Relaxed surfaces of TaMn2Pt9 (P4/mmm)

Miller indices refer to the conventional cell with roughly a = 3.9 Å, c = 11.9 Å. A slab's termination, or an adsorbate's site, needn't be the most stable one. Unless it was free, the lattice is the bulk crystal's, which may come from another functional.

A (113) slab (10 Mn, 45 Pt and 5 Ta atoms, net moment 46.8 μB), relaxed in r2SCAN:
60
Lattice="5.5671 0 0 2.7836 14.4641 0 0 0 24.0499" pbc="T T F"
Pt 5.567 9.622 7.366
Pt 1.357 2.403 7.523
Pt 4.21 2.403 7.523
Mn 2.784 4.805 7.54
Pt 5.567 4.763 7.466
Pt 4.21 7.283 7.452
Pt 6.925 7.283 7.452
Pt 4.206 12.03 7.523
Pt 6.929 12.03 7.523
Mn 2.784 14.427 7.459
Pt 5.567 14.456 7.526
Ta 2.784 9.727 7.636
Ta 5.567 8.033 9.624
Mn 5.567 3.22 9.747
Pt 2.784 7.986 9.699
Pt 1.394 0.785 9.765
Pt 4.173 0.785 9.765
Pt 2.784 3.156 9.771
Pt 1.389 5.619 9.792
Pt 4.178 5.619 9.792
Pt 4.183 10.401 9.775
Pt 6.951 10.401 9.775
Mn 5.567 12.842 9.764
Pt 2.784 12.878 9.762
Mn 2.784 1.614 12.033
Pt 5.567 1.574 11.986
Ta 2.784 6.429 12.025
Pt 5.567 6.429 12.025
Pt 4.182 8.814 11.991
Pt 6.952 8.814 11.991
Mn 2.784 11.244 12.016
Pt 4.175 13.661 12.025
Pt 6.959 13.661 12.025
Pt 1.385 4.044 12.058
Pt 4.182 4.044 12.058
Pt 5.567 11.284 12.064
Mn 5.567 0.015 14.286
Pt 1.384 2.457 14.275
Pt 4.183 2.457 14.275
Pt 4.178 7.238 14.258
Pt 6.957 7.238 14.258
Mn 5.567 9.638 14.303
Pt 2.784 9.701 14.278
Pt 4.173 12.073 14.285
Pt 6.961 12.073 14.285
Pt 5.567 14.443 14.288
Ta 5.567 4.825 14.426
Pt 2.784 4.872 14.351
Ta 2.784 3.131 16.414
Pt 1.361 0.828 16.527
Pt 4.206 0.828 16.527
Mn 2.784 8.053 16.51
Pt 4.21 10.455 16.527
Pt 6.924 10.455 16.527
Pt 2.784 12.866 16.524
Pt 1.357 5.575 16.597
Pt 4.21 5.575 16.597
Pt 5.567 8.094 16.583
Mn 5.567 12.895 16.591
Pt 5.567 3.236 16.684

A (001) slab (2 Mn, 9 Pt and 1 Ta atoms, net moment 9.3 μB), relaxed in r2SCAN with the first 4 atoms held:
12
Lattice="3.9366 0 0 0 3.9366 0 0 0 24.7357" pbc="T T F"
Pt 1.968 1.968 11.345
Mn 0 0 11.406
Pt 1.968 0 13.38
Pt 0 1.968 13.38
Mn 0 0 7.475
Pt 1.968 1.968 7.536
Pt 1.968 0 9.424
Pt 0 1.968 9.424
Pt 0 0 15.347
Ta 1.968 1.968 15.342
Pt 1.968 0 17.208
Pt 0 1.968 17.208

A (112) slab (10 Mn, 45 Pt and 5 Ta atoms, net moment 46.6 μB), relaxed in r2SCAN with the first 24 atoms held:
60
Lattice="5.5671 0 0 0 13.0564 0 0 0 27.0979" pbc="T T F"
Pt 1.392 10.669 11.242
Pt 4.175 10.669 11.242
Pt 0 8.309 11.668
Ta 2.784 8.309 11.668
Pt 1.392 5.949 12.094
Pt 4.175 5.949 12.094
Pt 0 3.515 12.486
Mn 2.784 3.57 12.511
Pt 1.392 1.187 12.927
Pt 4.175 1.187 12.927
Mn 0 11.861 13.343
Pt 2.784 11.916 13.368
Pt 1.392 9.482 13.76
Pt 4.175 9.482 13.76
Ta 0 7.122 14.186
Pt 2.784 7.122 14.186
Pt 1.392 4.762 14.612
Pt 4.175 4.762 14.612
Pt 2.784 2.328 15.004
Mn 0 2.383 15.029
Pt 1.392 0 15.445
Pt 4.175 0 15.445
Pt 0 10.729 15.886
Mn 2.784 10.674 15.86
Pt 0 5.734 7.654
Mn 2.784 5.83 7.652
Pt 1.366 3.461 7.937
Pt 4.201 3.461 7.937
Mn 0 1.113 8.283
Pt 2.784 1.171 8.356
Pt 1.426 11.872 8.758
Pt 4.141 11.872 8.758
Pt 2.784 9.505 9.064
Ta 0 9.627 9.259
Pt 1.379 7.246 9.502
Pt 4.188 7.246 9.502
Mn 0 4.745 10.034
Pt 2.784 4.719 10.02
Pt 1.398 2.366 10.441
Pt 4.169 2.366 10.441
Pt 0 0.038 10.818
Mn 2.784 13.054 10.843
Pt 1.398 8.296 16.243
Pt 4.17 8.296 16.243
Pt 0 5.989 16.72
Ta 2.784 5.952 16.839
Pt 1.398 3.591 17.053
Pt 4.169 3.591 17.053
Mn 2.784 1.154 17.556
Pt 0 1.041 17.684
Pt 1.432 11.804 17.961
Pt 4.135 11.804 17.961
Mn 0 9.468 18.341
Pt 2.784 9.535 18.392
Pt 1.425 7.095 18.826
Pt 4.142 7.095 18.826
Ta 0 4.688 19.04
Pt 2.784 4.835 19.353
Pt 1.376 2.514 19.534
Pt 4.191 2.514 19.534

A (111) slab (8 Mn, 36 Pt and 4 Ta atoms, net moment 37.8 μB), relaxed in r2SCAN:
48
Lattice="5.5671 0 0 2.7836 12.1336 0 0 0 24.8575" pbc="T T F"
Pt 1.405 0.854 7.563
Pt 4.162 0.854 7.563
Pt 5.567 6.912 7.615
Mn 2.784 6.993 7.63
Pt 2.784 10.787 8.241
Pt 1.36 4.793 8.384
Pt 4.207 4.793 8.384
Ta 5.567 10.99 8.526
Pt 2.784 2.635 9.066
Pt 4.2 8.682 9.189
Pt 6.935 8.682 9.189
Mn 5.567 2.55 9.25
Pt 1.385 0.327 10.244
Pt 4.182 0.327 10.244
Pt 2.784 6.353 10.225
Mn 5.567 6.384 10.202
Ta 2.784 10.195 10.935
Pt 1.412 4.098 11.065
Pt 4.155 4.098 11.065
Pt 5.567 10.198 11.079
Mn 2.784 1.92 11.967
Pt 5.567 1.976 12.015
Pt 4.178 8.026 11.976
Pt 6.957 8.026 11.976
Pt 5.567 5.688 12.843
Mn 2.784 5.744 12.891
Pt 4.173 11.771 12.881
Pt 6.961 11.771 12.881
Pt 1.412 3.565 13.793
Pt 4.155 3.565 13.793
Pt 2.784 9.599 13.778
Ta 5.567 9.603 13.923
Pt 2.784 1.31 14.632
Pt 4.182 7.337 14.614
Pt 6.952 7.337 14.614
Mn 5.567 1.28 14.655
Mn 5.567 5.114 15.607
Pt 4.151 11.115 15.669
Pt 6.983 11.115 15.669
Pt 2.784 5.029 15.791
Ta 2.784 8.808 16.331
Pt 1.36 2.871 16.473
Pt 4.207 2.871 16.473
Pt 5.567 9.01 16.616
Mn 2.784 0.67 17.227
Pt 5.567 0.751 17.243
Pt 4.162 6.81 17.295
Pt 6.972 6.81 17.295
